Relaxed structures: BaYMn4P4

In BaYMn4P4 at 3 GPa, every Mn atom was replaced by Fe, Co or Re. Each began in the structure of BaYMn4P4, and the atoms and the lattice relaxed at 3 GPa within its symmetry.

BaYMn4P4 (P4/mmm), at 3 GPa, spin-polarized, relaxed in r2SCAN:
{"group": "P4/mmm", "cell": {"a": 3.738, "c": 11.582}, "sites": [["Ba", "1a", 0, 0, 0], ["Mn", "4i", 0, 0.5, 0.2815], ["P", "2g", 0, 0, 0.3953], ["P", "2h", 0.5, 0.5, 0.1664], ["Y", "1d", 0.5, 0.5, 0.5]]}

BaYMn4P4 (P4/mmm), at 3 GPa, spin-polarized, relaxed in HSE12s (doubtful):
{"group": "P4/mmm", "cell": {"a": 3.996, "c": 12.296}, "sites": [["Ba", "1a", 0, 0, 0], ["Mn", "4i", 0, 0.5, 0.2685], ["P", "2g", 0, 0, 0.397], ["P", "2h", 0.5, 0.5, 0.1457], ["Y", "1d", 0.5, 0.5, 0.5]]}

BaYFe4P4 (P4/mmm), at 3 GPa, relaxed in r2SCAN:
{"group": "P4/mmm", "cell": {"a": 3.783, "c": 10.777}, "sites": [["Ba", "1a", 0, 0, 0], ["Fe", "4i", 0, 0.5, 0.2825], ["P", "2g", 0, 0, 0.3793], ["P", "2h", 0.5, 0.5, 0.1801], ["Y", "1d", 0.5, 0.5, 0.5]]}

BaYFe4P4 (P4/mmm), at 3 GPa, relaxed in PBEsol:
{"group": "P4/mmm", "cell": {"a": 3.763, "c": 10.577}, "sites": [["Ba", "1a", 0, 0, 0], ["Fe", "4i", 0, 0.5, 0.2812], ["P", "2g", 0, 0, 0.3814], ["P", "2h", 0.5, 0.5, 0.1762], ["Y", "1d", 0.5, 0.5, 0.5]]}

BaYFe4P4 (P4/mmm), at 3 GPa, relaxed in HSE06:
{"group": "P4/mmm", "cell": {"a": 3.78, "c": 10.567}, "sites": [["Ba", "1a", 0, 0, 0], ["Fe", "4i", 0, 0.5, 0.2829], ["P", "2g", 0, 0, 0.3787], ["P", "2h", 0.5, 0.5, 0.1828], ["Y", "1d", 0.5, 0.5, 0.5]]}

BaYCo4P4 (P4/mmm), at 3 GPa, relaxed in r2SCAN:
{"group": "P4/mmm", "cell": {"a": 3.711, "c": 11.015}, "sites": [["Ba", "1a", 0, 0, 0], ["Co", "4i", 0, 0.5, 0.2827], ["P", "2g", 0, 0, 0.3904], ["P", "2h", 0.5, 0.5, 0.1757], ["Y", "1d", 0.5, 0.5, 0.5]]}

BaYCo4P4 (P4/mmm), at 3 GPa, relaxed in PBEsol:
{"group": "P4/mmm", "cell": {"a": 3.692, "c": 10.838}, "sites": [["Ba", "1a", 0, 0, 0], ["Co", "4i", 0, 0.5, 0.2811], ["P", "2g", 0, 0, 0.3907], ["P", "2h", 0.5, 0.5, 0.1725], ["Y", "1d", 0.5, 0.5, 0.5]]}

BaYCo4P4 (P4/mmm), at 3 GPa, relaxed in HSE06:
{"group": "P4/mmm", "cell": {"a": 3.674, "c": 11.001}, "sites": [["Ba", "1a", 0, 0, 0], ["Co", "4i", 0, 0.5, 0.2836], ["P", "2g", 0, 0, 0.3934], ["P", "2h", 0.5, 0.5, 0.175], ["Y", "1d", 0.5, 0.5, 0.5]]}

BaYRe4P4 (P4/mmm), at 3 GPa, relaxed in r2SCAN:
{"group": "P4/mmm", "cell": {"a": 4.1, "c": 10.78}, "sites": [["Ba", "1a", 0, 0, 0], ["P", "2g", 0, 0, 0.3885], ["P", "2h", 0.5, 0.5, 0.1747], ["Re", "4i", 0, 0.5, 0.2829], ["Y", "1d", 0.5, 0.5, 0.5]]}

BaYRe4P4 (P4/mmm), at 3 GPa, relaxed in PBEsol:
{"group": "P4/mmm", "cell": {"a": 4.082, "c": 10.571}, "sites": [["Ba", "1a", 0, 0, 0], ["P", "2g", 0, 0, 0.388], ["P", "2h", 0.5, 0.5, 0.1688], ["Re", "4i", 0, 0.5, 0.2798], ["Y", "1d", 0.5, 0.5, 0.5]]}

BaYRe4P4 (P4/mmm), at 3 GPa, relaxed in HSE12s:
{"group": "P4/mmm", "cell": {"a": 4.08, "c": 10.727}, "sites": [["Ba", "1a", 0, 0, 0], ["P", "2g", 0, 0, 0.3901], ["P", "2h", 0.5, 0.5, 0.1767], ["Re", "4i", 0, 0.5, 0.2835], ["Y", "1d", 0.5, 0.5, 0.5]]}

BaYRe4P4 (P4/mmm), at 3 GPa, relaxed in HSE06:
{"group": "P4/mmm", "cell": {"a": 4.088, "c": 10.725}, "sites": [["Ba", "1a", 0, 0, 0], ["P", "2g", 0, 0, 0.3897], ["P", "2h", 0.5, 0.5, 0.1755], ["Re", "4i", 0, 0.5, 0.283], ["Y", "1d", 0.5, 0.5, 0.5]]}
